Relaxed structures from a DFT study of interstitial Li at the stacking fault (4,1) on (0001) in SiC (P63mc); 4H polytype

They can include metastable forms, forms that only their symmetry keeps from distorting, and reference structures, such as a clean host or a free molecule. Many lattices were held, and may come from another functional. Learned potentials proposed many of the starting structures, and made any amorphous part.

A periodic cell with the fault and a point defect at one site (108 C, 1 Li and 108 Si atoms, charge +1), relaxed in r2SCAN:
217
Lattice="9.2277 -5.3276 0 0 10.6552 0 0 0 22.6585" pbc="T T T"
Si 0 0.001 -0.001
C 4.616 -2.664 1.892
C 7.69 -2.663 1.894
C 0 0.001 1.898
C 3.076 0.001 1.894
C 6.152 0.001 1.887
C 1.538 2.665 1.894
C 4.613 2.664 1.892
C 7.69 2.665 1.894
C 0 5.33 1.892
C 3.076 5.329 1.887
C 6.152 5.328 1.894
C 1.539 7.992 1.894
Si 6.153 -3.551 2.511
Si 1.54 -0.888 2.512
Si 4.617 -0.887 2.505
Si 7.689 -0.885 2.505
Si 0 1.778 2.512
Si 3.076 1.776 2.511
Si 6.151 1.774 2.505
Si 1.54 4.443 2.505
Si 4.611 4.441 2.505
Si 7.689 4.44 2.512
Si 0 7.105 2.511
Si 3.078 7.102 2.505
C 6.154 -3.552 4.406
C 1.543 -0.89 4.41
C 4.621 -0.888 4.396
C 7.688 -0.881 4.396
C 0 1.782 4.41
C 3.074 1.776 4.406
C 6.148 1.771 4.396
C 1.541 4.447 4.396
C 4.608 4.44 4.396
C 7.686 4.438 4.41
C 0 7.107 4.406
C 3.08 7.099 4.396
Si 7.69 -4.439 5.029
Si 3.093 -1.785 5.004
Si 6.157 -1.775 5.027
Si 1.539 0.889 5.029
Si 4.612 0.885 5.027
Si 7.688 0.893 5.027
Si 6.136 3.543 5.004
Si 0 3.571 5.004
Si 3.072 3.552 5.027
Si 1.541 6.221 5.027
Si 4.617 6.212 5.027
Si 0 8.88 5.029
C 7.703 -4.446 6.938
C 3.139 -1.811 6.902
C 6.167 -1.778 6.926
C 1.526 0.881 6.938
C 4.605 0.876 6.926
C 7.684 0.903 6.926
C 6.09 3.516 6.903
C 0 3.624 6.902
C 3.061 3.55 6.926
C 1.544 6.23 6.926
C 4.624 6.204 6.926
C 0 8.894 6.938
Si 1.66 -0.958 7.5
Si 0.001 1.917 7.5
Si 7.568 4.369 7.5
Si 6.154 -3.553 7.558
Si 4.641 -0.891 7.556
Si 7.68 -0.862 7.556
Si 3.074 1.775 7.558
Si 6.135 1.755 7.556
Si 4.587 4.436 7.556
Si 1.549 4.466 7.556
Si 0 7.106 7.558
Si 3.093 7.083 7.556
Li -0.001 0.001 8.194
C 6.151 -3.551 9.442
C 1.528 -0.882 9.434
C 4.614 -0.889 9.441
C 7.691 -0.887 9.441
C 0 1.764 9.434
C 3.077 1.777 9.442
C 6.151 1.777 9.441
C 1.537 4.441 9.441
C 4.614 4.439 9.441
C 7.7 4.446 9.434
C 0 7.103 9.442
C 3.077 7.105 9.441
Si 4.614 -2.663 10.076
Si 7.686 -2.663 10.074
Si 3.079 0.004 10.074
Si 6.152 0 10.076
Si 1.543 2.665 10.074
Si 4.614 2.664 10.075
Si 7.692 2.66 10.074
Si 0 5.328 10.076
Si 3.076 5.328 10.076
Si 6.149 5.332 10.074
Si 1.536 7.988 10.074
Si 0 0 10.227
C 4.613 -2.663 11.959
C 7.691 -2.665 11.959
C 0 0.001 12.036
C 3.074 0.001 11.959
C 6.152 0 11.959
C 1.538 2.663 11.959
C 4.615 2.665 11.959
C 7.691 2.666 11.959
C 0 5.327 11.959
C 3.076 5.328 11.959
C 6.154 5.328 11.959
C 1.537 7.993 11.959
Si 7.672 -4.429 12.614
Si 3.077 -1.776 12.591
Si 6.15 -1.774 12.59
Si 1.556 0.899 12.615
Si 4.616 0.89 12.59
Si 7.69 0.886 12.59
Si 0 3.553 12.591
Si 3.078 3.553 12.59
Si 6.151 3.552 12.591
Si 1.538 6.214 12.59
Si 4.612 6.217 12.59
Si 0 8.86 12.615
C 7.686 -4.437 14.486
C 3.076 -1.775 14.474
C 6.151 -1.775 14.473
C 1.542 0.891 14.486
C 4.614 0.889 14.473
C 7.69 0.888 14.473
C 0 3.552 14.474
C 3.077 3.552 14.473
C 6.152 3.552 14.474
C 1.538 6.216 14.473
C 4.614 6.217 14.473
C 0 8.875 14.486
Si 6.148 -3.549 15.113
Si 1.54 -0.889 15.113
Si 4.614 -0.887 15.108
Si 7.689 -0.888 15.107
Si 0 1.779 15.113
Si 3.08 1.779 15.113
Si 6.153 1.776 15.108
Si 1.539 4.44 15.108
Si 4.614 4.441 15.108
Si 7.688 4.439 15.113
Si 0 7.099 15.113
Si 3.075 7.104 15.107
C 6.15 -3.55 17
C 1.538 -0.887 17
C 4.614 -0.887 16.997
C 7.69 -0.888 16.996
C 0 1.777 17
C 3.078 1.777 17
C 6.152 1.776 16.997
C 1.538 4.44 16.997
C 4.614 4.441 16.997
C 7.69 4.44 17
C 0 7.102 17
C 3.076 7.104 16.996
Si 7.689 -4.439 17.629
Si 3.076 -1.775 17.628
Si 6.151 -1.775 17.628
Si 1.539 0.889 17.629
Si 4.615 0.889 17.628
Si 7.69 0.888 17.628
Si 0 3.553 17.628
Si 3.077 3.553 17.628
Si 6.152 3.552 17.628
Si 1.538 6.215 17.628
Si 4.613 6.216 17.628
Si 0 8.879 17.629
C 7.69 -4.439 19.519
C 3.076 -1.775 19.519
C 6.152 -1.775 19.519
C 1.538 0.889 19.52
C 4.614 0.889 19.519
C 7.69 0.888 19.519
C 0 3.552 19.519
C 3.076 3.553 19.519
C 6.152 3.552 19.519
C 1.538 6.216 19.519
C 4.614 6.216 19.519
C 0 8.88 19.519
Si 6.152 -3.551 20.141
Si 1.538 -0.887 20.142
Si 4.614 -0.887 20.141
Si 7.69 -0.888 20.141
Si 0 1.776 20.142
Si 3.076 1.777 20.141
Si 6.152 1.777 20.141
Si 1.538 4.44 20.141
Si 4.614 4.44 20.141
Si 7.69 4.44 20.142
Si 0 7.104 20.141
Si 3.076 7.104 20.141
C 6.152 -3.551 22.029
C 1.538 -0.887 22.03
C 4.614 -0.887 22.028
C 7.69 -0.887 22.028
C 0 1.776 22.03
C 3.076 1.776 22.029
C 6.152 1.777 22.028
C 1.538 4.44 22.028
C 4.615 4.44 22.028
C 7.69 4.441 22.03
C 0 7.105 22.029
C 3.076 7.105 22.028
Si 4.615 -2.663 22.654
Si 7.69 -2.663 22.655
Si 3.076 0.001 22.655
Si 6.152 0.001 22.652
Si 1.538 2.664 22.655
Si 4.613 2.664 22.654
Si 7.69 2.665 22.656
Si 0 5.329 22.654
Si 3.076 5.328 22.652
Si 6.152 5.328 22.656
Si 1.538 7.992 22.655

A periodic cell with the fault and a point defect at one site (108 C, 1 Li and 108 Si atoms, charge +1), relaxed in r2SCAN:
217
Lattice="9.2277 -5.3276 0 0 10.6552 0 0 0 22.6585" pbc="T T T"
Si 4.614 -2.664 0.002
Si 7.69 -2.664 0.001
Si 0 0 0.002
Si 3.077 0 0.002
Si 6.152 0 0.002
Si 1.538 2.664 0.002
Si 4.614 2.664 0.002
Si 7.69 2.664 0.001
Si 0 5.327 0.001
Si 3.076 5.327 0.002
Si 6.152 5.327 0.001
Si 1.538 7.991 0.001
C 4.615 -2.664 1.895
C 7.69 -2.664 1.895
C 0 0 1.896
C 3.077 0 1.896
C 6.153 0 1.895
C 1.538 2.664 1.896
C 4.614 2.664 1.895
C 7.69 2.664 1.895
C 0.001 5.328 1.895
C 3.076 5.328 1.895
C 6.152 5.327 1.895
C 1.538 7.991 1.895
Si 6.152 -3.552 2.513
Si 1.538 -0.888 2.514
Si 4.615 -0.888 2.514
Si 7.691 -0.888 2.513
Si 0 1.776 2.514
Si 3.076 1.776 2.514
Si 6.152 1.775 2.513
Si 1.538 4.44 2.514
Si 4.614 4.44 2.513
Si 7.69 4.439 2.514
Si 0 7.104 2.513
Si 3.077 7.104 2.513
C 6.153 -3.553 4.403
C 1.538 -0.888 4.405
C 4.616 -0.889 4.405
C 7.692 -0.887 4.403
C 0 1.776 4.405
C 3.076 1.776 4.405
C 6.152 1.774 4.403
C 1.538 4.442 4.405
C 4.613 4.44 4.403
C 7.689 4.439 4.405
C -0.001 7.105 4.403
C 3.078 7.105 4.403
Si 7.69 -4.44 5.028
Si 3.076 -1.775 5.028
Si 6.157 -1.778 5.025
Si 1.538 0.888 5.028
Si 4.614 0.888 5.028
Si 7.69 0.888 5.029
Si 6.148 3.55 5.025
Si 0.001 3.552 5.028
Si 3.076 3.552 5.028
Si 1.538 6.221 5.024
Si 4.614 6.216 5.029
Si 0 8.88 5.028
C 3.078 -1.773 6.928
C 6.162 -1.781 6.921
C 1.538 0.889 6.926
C 4.613 0.886 6.928
C 7.69 0.889 6.928
C 6.142 3.546 6.921
C 0.003 3.553 6.928
C 3.073 3.553 6.928
C 9.226 3.555 6.928
C 1.538 6.229 6.92
C 4.614 6.216 6.928
C 7.691 6.213 6.929
Si 1.538 -0.884 7.543
Si 4.629 -0.896 7.521
Si 7.694 -0.887 7.546
Si 0.003 1.775 7.543
Si 3.074 1.775 7.543
Si 6.15 1.773 7.546
Si 9.226 1.78 7.546
Si 4.61 4.441 7.546
Si 7.675 4.432 7.521
Si 1.538 4.458 7.52
Si 3.079 7.108 7.545
Si 6.154 7.1 7.546
C 1.538 -0.873 9.449
C 4.674 -0.922 9.415
C 7.704 -0.89 9.439
C 0.013 1.771 9.449
C 3.063 1.771 9.449
C 6.142 1.766 9.439
C 9.223 1.791 9.439
C 4.6 4.438 9.439
C 7.629 4.405 9.415
C 1.538 4.514 9.414
C 3.081 7.118 9.439
C 6.161 7.093 9.439
Si 3.196 -0.069 10.017
Si 1.538 2.81 10.015
Si 9.107 5.258 10.017
Si 7.692 -2.664 10.073
Si 6.178 -0.003 10.071
Si 9.217 0.026 10.071
Si 7.673 2.644 10.071
Si 4.611 2.663 10.073
Si 6.125 5.325 10.071
Si 3.086 5.354 10.071
Si 1.538 7.995 10.073
Si 4.63 7.971 10.071
Li 1.536 0.9 10.704
C 0.01 0.006 11.949
C 3.065 0.007 11.95
C 1.538 2.653 11.949
C 4.615 -2.662 11.956
C 7.689 -2.663 11.958
C 6.151 -0.001 11.956
C 4.614 2.664 11.958
C 7.689 2.665 11.956
C 0.001 5.328 11.956
C 3.075 5.328 11.956
C 6.152 5.327 11.956
C 1.538 7.991 11.958
Si 7.687 -4.436 12.589
Si 6.152 -1.776 12.59
Si 9.223 -1.775 12.589
Si 4.616 0.892 12.589
Si 7.69 0.888 12.59
Si 3.08 3.553 12.589
Si 6.152 3.552 12.59
Si 1.538 6.216 12.59
Si 4.614 6.216 12.59
Si 0.002 8.875 12.589
Si 3.074 8.876 12.589
Si 1.538 0.888 12.74
C 7.692 -4.44 14.474
C 3.075 -1.775 14.474
C 6.151 -1.776 14.473
C 1.538 0.888 14.548
C 4.612 0.888 14.474
C 7.69 0.888 14.472
C 0.001 3.55 14.474
C 3.075 3.55 14.474
C 6.152 3.552 14.473
C 1.538 6.215 14.473
C 4.614 6.215 14.472
C 0.001 8.881 14.474
Si 6.15 -3.552 15.109
Si 9.211 -3.542 15.133
Si 4.615 -0.889 15.111
Si 7.688 -0.887 15.109
Si 3.093 1.785 15.133
Si 6.153 1.776 15.109
Si 1.538 4.44 15.111
Si 4.615 4.44 15.109
Si 7.689 4.439 15.111
Si 0 7.102 15.109
Si 3.076 7.102 15.109
Si 1.538 9.747 15.133
C 6.152 -3.552 16.997
C 9.224 -3.55 17.01
C 4.613 -0.888 16.999
C 7.69 -0.888 16.997
C 3.08 1.778 17.01
C 6.152 1.775 16.997
C 1.538 4.439 16.999
C 4.614 4.44 16.997
C 7.69 4.439 16.999
C 0 7.103 16.997
C 3.076 7.103 16.997
C 1.538 9.763 17.01
Si 6.152 -1.776 17.631
Si 1.538 0.888 17.637
Si 4.618 0.887 17.636
Si 7.69 0.887 17.63
Si 9.225 3.549 17.636
Si -0.001 3.555 17.636
Si 3.077 3.555 17.636
Si 6.152 3.551 17.631
Si 1.538 6.215 17.631
Si 4.614 6.215 17.63
Si 7.686 6.214 17.636
Si 3.079 8.876 17.636
C 3.077 -1.777 19.523
C 6.152 -1.777 19.52
C 1.538 0.887 19.523
C 4.615 0.887 19.523
C 7.69 0.887 19.52
C 0 3.552 19.523
C 3.076 3.552 19.523
C 6.152 3.551 19.52
C 1.538 6.215 19.52
C 4.614 6.215 19.52
C 7.689 6.214 19.523
C -0.001 8.878 19.523
Si 6.151 -3.552 20.146
Si 1.538 -0.889 20.147
Si 4.615 -0.889 20.147
Si 7.69 -0.888 20.146
Si 0 1.776 20.147
Si 3.077 1.776 20.147
Si 6.153 1.776 20.146
Si 1.538 4.44 20.147
Si 4.615 4.44 20.146
Si 7.689 4.439 20.147
Si 0 7.102 20.146
Si 3.076 7.102 20.146
C 6.152 -3.552 22.031
C 1.538 -0.888 22.032
C 4.614 -0.888 22.032
C 7.69 -0.888 22.031
C 0 1.776 22.032
C 3.076 1.776 22.032
C 6.152 1.776 22.031
C 1.538 4.44 22.032
C 4.614 4.44 22.031
C 7.69 4.439 22.031
C 0 7.103 22.031
C 3.076 7.103 22.031

A periodic cell with the fault and a point defect at one site (108 C, 1 Li and 108 Si atoms, charge +1), relaxed in r2SCAN:
217
Lattice="9.2277 -5.3276 0 0 10.6552 0 0 0 22.6585" pbc="T T T"
Si 4.616 -2.662 0.011
Si 7.693 -2.662 0.011
Si 0.004 0.001 0.01
Si 3.081 0.001 0.01
Si 6.155 0.001 0.009
Si 1.542 2.666 0.01
Si 4.619 2.666 0.01
Si 7.693 2.664 0.01
Si 0.004 5.327 0.01
Si 3.079 5.329 0.008
Si 6.154 5.329 0.01
Si 1.542 7.992 0.01
C 4.617 -2.662 1.898
C 7.694 -2.662 1.898
C 0.004 0.001 1.898
C 3.08 0.001 1.898
C 6.156 0.001 1.897
C 1.542 2.665 1.898
C 4.618 2.665 1.898
C 7.694 2.665 1.898
C 0.004 5.328 1.898
C 3.08 5.329 1.897
C 6.156 5.329 1.898
C 1.542 7.993 1.898
Si 6.156 -3.55 2.523
Si 1.542 -0.887 2.523
Si 4.618 -0.886 2.523
Si 7.694 -0.886 2.523
Si 0.004 1.777 2.523
Si 3.08 1.777 2.523
Si 6.156 1.777 2.523
Si 1.542 4.441 2.523
Si 4.618 4.441 2.523
Si 7.694 4.441 2.523
Si 0.004 7.104 2.523
Si 3.08 7.105 2.523
C 6.157 -3.55 4.408
C 1.543 -0.886 4.407
C 4.619 -0.886 4.408
C 7.695 -0.886 4.408
C 0.005 1.778 4.407
C 3.081 1.778 4.408
C 6.157 1.778 4.408
C 1.543 4.442 4.408
C 4.619 4.442 4.408
C 7.695 4.442 4.407
C 0.005 7.105 4.407
C 3.081 7.105 4.408
Si 7.695 -4.438 5.036
Si 3.081 -1.774 5.037
Si 6.157 -1.774 5.037
Si 1.543 0.89 5.036
Si 4.619 0.89 5.037
Si 7.695 0.89 5.037
Si 0.005 3.554 5.037
Si 3.081 3.554 5.037
Si 6.157 3.554 5.037
Si 1.543 6.217 5.037
Si 4.619 6.217 5.037
Si 0.005 8.881 5.036
C 7.695 -4.438 6.929
C 3.081 -1.774 6.93
C 6.157 -1.774 6.931
C 1.543 0.89 6.929
C 4.619 0.89 6.931
C 7.695 0.89 6.93
C 0.005 3.554 6.931
C 3.081 3.554 6.93
C 6.157 3.554 6.931
C 1.543 6.218 6.93
C 4.619 6.218 6.931
C 0.005 8.882 6.929
Si 6.158 -3.55 7.549
Si 1.543 -0.886 7.549
Si 0.005 1.778 7.549
Si 3.08 1.778 7.549
Si 7.695 4.442 7.55
Si 0.005 7.107 7.549
Si 4.619 -0.886 7.55
Si 7.695 -0.886 7.551
Si 6.157 1.778 7.55
Si 1.543 4.442 7.55
Si 4.619 4.442 7.55
Si 3.081 7.106 7.55
C 6.159 -3.55 9.439
C 1.543 -0.885 9.44
C 4.62 -0.886 9.442
C 7.695 -0.885 9.442
C 0.005 1.778 9.441
C 3.08 1.777 9.439
C 6.157 1.778 9.441
C 1.543 4.443 9.442
C 4.619 4.442 9.442
C 7.695 4.443 9.441
C 0.005 7.108 9.439
C 3.082 7.106 9.441
Si 4.622 -2.663 10.058
Si 7.695 -2.662 10.06
Si 0.005 0.002 10.059
Si 3.081 0.002 10.06
Si 6.157 0.003 10.062
Si 1.543 2.666 10.06
Si 4.616 2.665 10.058
Si 7.695 2.667 10.059
Si 0.005 5.333 10.058
Si 3.081 5.33 10.062
Si 6.157 5.33 10.06
Si 1.543 7.994 10.059
C 4.626 -2.666 11.95
C 4.611 2.662 11.95
C 0.005 5.338 11.95
C 7.696 -2.662 11.956
C 0.005 0.002 11.955
C 3.08 0 11.956
C 6.157 0.002 11.956
C 1.541 2.666 11.956
C 7.693 2.667 11.955
C 3.081 5.33 11.956
C 6.157 5.328 11.956
C 1.544 7.995 11.955
Si 7.696 -4.439 12.571
Si 3.092 -1.78 12.557
Si 6.159 -1.774 12.575
Si 1.541 0.889 12.571
Si 4.618 0.888 12.575
Si 7.693 0.892 12.575
Si 6.145 3.548 12.556
Si 0.005 3.567 12.557
Si 3.078 3.554 12.575
Si 1.544 6.22 12.574
Si 4.619 6.216 12.575
Si 0.005 8.883 12.57
C 3.119 -1.797 14.449
C 6.116 3.531 14.448
C 0.004 3.598 14.449
C 7.702 -4.442 14.478
C 6.164 -1.776 14.469
C 1.534 0.885 14.479
C 4.613 0.883 14.469
C 7.691 0.897 14.469
C 3.072 3.552 14.469
C 1.544 6.225 14.469
C 4.623 6.211 14.469
C 0.004 8.89 14.478
Si 1.619 -0.931 15.044
Si 0.004 1.868 15.044
Si 7.616 4.396 15.043
Si 6.154 -3.549 15.103
Si 4.634 -0.888 15.101
Si 7.687 -0.872 15.101
Si 3.082 1.778 15.104
Si 6.147 1.764 15.101
Si 4.602 4.44 15.101
Si 1.549 4.456 15.101
Si 0.004 7.103 15.103
Si 3.089 7.092 15.101
Li 0.003 0.002 16.194
C 6.141 -3.543 16.997
C 1.545 -0.888 16.988
C 4.615 -0.884 16.993
C 7.692 -0.891 16.993
C 0.004 1.781 16.988
C 3.094 1.785 16.997
C 6.16 1.778 16.993
C 1.543 4.437 16.993
C 4.62 4.444 16.993
C 7.69 4.439 16.987
C 0.003 7.088 16.996
C 3.075 7.106 16.993
Si 3.085 -1.778 17.632
Si 6.15 -1.769 17.632
Si 4.625 0.891 17.633
Si 7.691 0.881 17.632
Si 0.004 3.559 17.632
Si 3.085 3.559 17.633
Si 6.15 3.55 17.632
Si 1.544 6.209 17.632
Si 4.609 6.218 17.632
Si 7.646 -4.411 17.667
Si 1.588 0.916 17.668
Si 0.004 8.826 17.667
C 7.69 -4.437 19.533
C 3.078 -1.774 19.518
C 6.154 -1.774 19.52
C 1.545 0.891 19.533
C 4.619 0.89 19.52
C 7.693 0.887 19.52
C 0.003 3.552 19.518
C 3.081 3.554 19.52
C 6.156 3.553 19.518
C 1.541 6.215 19.52
C 4.616 6.217 19.52
C 0.003 8.876 19.533
Si 6.147 -3.546 20.159
Si 1.546 -0.889 20.157
Si 4.617 -0.886 20.152
Si 7.692 -0.888 20.152
Si 0.004 1.782 20.158
Si 3.088 1.782 20.159
Si 6.157 1.776 20.152
Si 1.543 4.44 20.152
Si 4.617 4.442 20.152
Si 7.689 4.438 20.157
Si 0.003 7.095 20.159
Si 3.078 7.104 20.152
C 6.154 -3.55 22.036
C 1.542 -0.887 22.034
C 4.617 -0.887 22.032
C 7.693 -0.887 22.032
C 0.004 1.777 22.034
C 3.081 1.778 22.036
C 6.156 1.777 22.032
C 1.541 4.44 22.032
C 4.618 4.441 22.032
C 7.693 4.441 22.034
C 0.004 7.103 22.036
C 3.079 7.105 22.032

A periodic cell with the fault and a point defect at one site (108 C, 1 Li and 108 Si atoms, charge +1), relaxed in r2SCAN:
217
Lattice="9.2277 -5.3276 0 0 10.6552 0 0 0 22.6585" pbc="T T T"
Si 7.686 -2.666 0.006
Si 3.072 -0.003 0.005
Si 6.148 -0.003 0.005
Si 9.224 -0.002 0.005
Si 1.534 2.662 0.005
Si 4.61 2.661 0.005
Si 7.687 2.662 0.005
Si 3.072 5.326 0.005
Si 6.149 5.326 0.005
Si 9.224 5.325 0.005
Si 1.534 7.989 0.006
Si 4.61 7.989 0.005
C 7.686 -2.666 1.896
C 3.072 -0.002 1.895
C 6.148 -0.002 1.895
C 9.224 -0.002 1.895
C 1.534 2.661 1.895
C 4.61 2.661 1.895
C 7.686 2.661 1.895
C 3.072 5.325 1.895
C 6.148 5.325 1.895
C 9.224 5.325 1.895
C 1.534 7.989 1.896
C 4.61 7.989 1.895
Si 9.224 -3.554 2.518
Si 4.61 -0.89 2.518
Si 7.686 -0.89 2.518
Si 3.072 1.773 2.518
Si 6.148 1.773 2.518
Si 9.224 1.773 2.518
Si 1.534 4.437 2.518
Si 4.61 4.437 2.518
Si 7.686 4.437 2.518
Si 3.072 7.101 2.518
Si 6.148 7.101 2.518
Si 1.534 9.765 2.518
C 9.224 -3.555 4.405
C 4.61 -0.89 4.404
C 7.686 -0.89 4.404
C 3.072 1.773 4.405
C 6.148 1.773 4.405
C 9.224 1.773 4.404
C 1.535 4.437 4.404
C 4.61 4.437 4.405
C 7.686 4.437 4.404
C 3.072 7.101 4.405
C 6.148 7.101 4.404
C 1.534 9.765 4.405
Si 6.148 -1.778 5.031
Si 9.224 -1.779 5.031
Si 1.534 0.885 5.031
Si 4.61 0.885 5.031
Si 7.686 0.885 5.031
Si 3.072 3.549 5.031
Si 6.148 3.549 5.031
Si 9.224 3.549 5.031
Si 1.535 6.213 5.031
Si 4.61 6.213 5.031
Si 7.686 6.213 5.031
Si 3.072 8.877 5.031
C 6.149 -1.777 6.926
C 9.225 -1.779 6.926
C 1.534 0.885 6.927
C 4.611 0.886 6.927
C 7.687 0.885 6.927
C 3.073 3.549 6.927
C 6.149 3.549 6.927
C 9.224 3.549 6.926
C 1.536 6.213 6.926
C 4.611 6.214 6.927
C 7.686 6.213 6.926
C 3.072 8.878 6.926
Si 9.223 -3.555 7.543
Si 4.611 -0.891 7.543
Si 7.688 -0.891 7.543
Si 3.072 1.773 7.543
Si 6.149 1.773 7.543
Si 9.226 1.773 7.543
Si 1.534 4.438 7.543
Si 4.611 4.438 7.543
Si 7.687 4.438 7.543
Si 3.073 7.103 7.543
Si 6.149 7.103 7.543
Si 1.534 9.764 7.543
C 6.149 -3.55 9.435
C 9.222 -3.556 9.435
C 4.611 -0.89 9.437
C 7.69 -0.891 9.435
C 3.072 1.773 9.439
C 6.15 1.773 9.439
C 1.535 4.438 9.437
C 4.611 4.439 9.439
C 7.688 4.438 9.437
C 0 7.1 9.435
C 3.073 7.105 9.435
C 1.532 9.764 9.435
Si 3.069 -0.007 10.049
Si 6.154 -0.007 10.049
Si 1.529 2.66 10.049
Si 4.611 2.662 10.047
Si 7.694 2.66 10.049
Si 3.071 5.332 10.049
Si 6.151 5.332 10.049
Si 7.687 -2.666 10.057
Si 9.225 -0.002 10.058
Si 9.225 5.326 10.058
Si 1.535 7.989 10.057
Si 4.611 7.99 10.058
C 3.062 -0.015 11.944
C 6.161 -0.015 11.944
C 1.518 2.659 11.944
C 4.612 2.662 11.948
C 7.705 2.659 11.944
C 3.068 5.343 11.944
C 6.155 5.342 11.944
C 7.687 -2.666 11.952
C 9.224 -0.001 11.954
C 9.226 5.326 11.954
C 1.536 7.99 11.952
C 4.612 7.989 11.953
Si 4.612 0.817 12.529
Si 3.014 3.585 12.528
Si 6.209 3.584 12.529
Si 7.695 -4.433 12.578
Si 6.153 -1.788 12.578
Si 9.215 -1.775 12.578
Si 1.532 0.884 12.577
Si 7.691 0.884 12.577
Si 1.528 6.222 12.578
Si 4.612 6.218 12.577
Si 0.008 8.88 12.579
Si 3.07 8.867 12.578
Li 4.612 2.662 13.838
C 3.071 -1.773 14.468
C 6.152 -1.773 14.468
C 1.519 0.876 14.469
C 4.612 0.882 14.471
C 7.705 0.876 14.469
C 0.001 3.545 14.468
C 9.222 3.545 14.468
C 3.07 3.552 14.471
C 6.154 3.553 14.472
C 1.541 6.214 14.468
C 4.612 6.234 14.469
C 7.682 6.214 14.468
Si 9.215 -3.555 15.108
Si 6.153 -3.544 15.108
Si 4.612 -0.898 15.108
Si 7.694 -0.898 15.108
Si 1.528 4.442 15.108
Si 7.695 4.442 15.108
Si 0.008 7.1 15.108
Si 3.07 7.112 15.108
Si 1.529 9.758 15.108
Si 3.015 1.74 15.155
Si 6.209 1.74 15.155
Si 4.612 4.506 15.155
C 9.224 -3.555 16.996
C 4.611 -0.889 16.994
C 7.689 -0.89 16.996
C 3.068 1.771 17.015
C 6.155 1.771 17.015
C 9.227 1.773 16.996
C 1.536 4.437 16.994
C 4.611 4.445 17.015
C 7.686 4.437 16.995
C 3.074 7.104 16.996
C 6.149 7.104 16.996
C 1.534 9.765 16.996
Si 6.151 -1.777 17.633
Si 9.225 -1.78 17.633
Si 1.525 0.88 17.643
Si 4.611 0.88 17.641
Si 7.698 0.88 17.643
Si 9.225 3.548 17.633
Si 3.068 3.553 17.641
Si 6.154 3.553 17.641
Si 1.537 6.215 17.633
Si 4.611 6.226 17.643
Si 7.686 6.215 17.633
Si 3.072 8.879 17.633
C 6.149 -1.777 19.52
C 9.225 -1.778 19.52
C 1.533 0.885 19.525
C 4.611 0.886 19.523
C 7.689 0.885 19.525
C 9.224 3.549 19.52
C 3.073 3.55 19.523
C 6.149 3.55 19.523
C 1.536 6.213 19.52
C 4.611 6.216 19.525
C 7.686 6.213 19.52
C 3.073 8.878 19.52
Si 9.223 -3.554 20.151
Si 4.611 -0.891 20.15
Si 7.688 -0.891 20.151
Si 3.072 1.773 20.151
Si 6.15 1.773 20.151
Si 9.226 1.774 20.151
Si 1.534 4.438 20.15
Si 4.611 4.439 20.151
Si 7.688 4.438 20.15
Si 3.072 7.103 20.151
Si 6.15 7.103 20.151
Si 1.534 9.764 20.151
C 9.224 -3.554 22.032
C 4.61 -0.89 22.031
C 7.686 -0.891 22.032
C 3.072 1.774 22.032
C 6.148 1.773 22.032
C 9.225 1.774 22.032
C 1.534 4.437 22.031
C 4.61 4.438 22.032
C 7.686 4.437 22.031
C 3.072 7.102 22.032
C 6.149 7.102 22.032
C 1.534 9.764 22.032
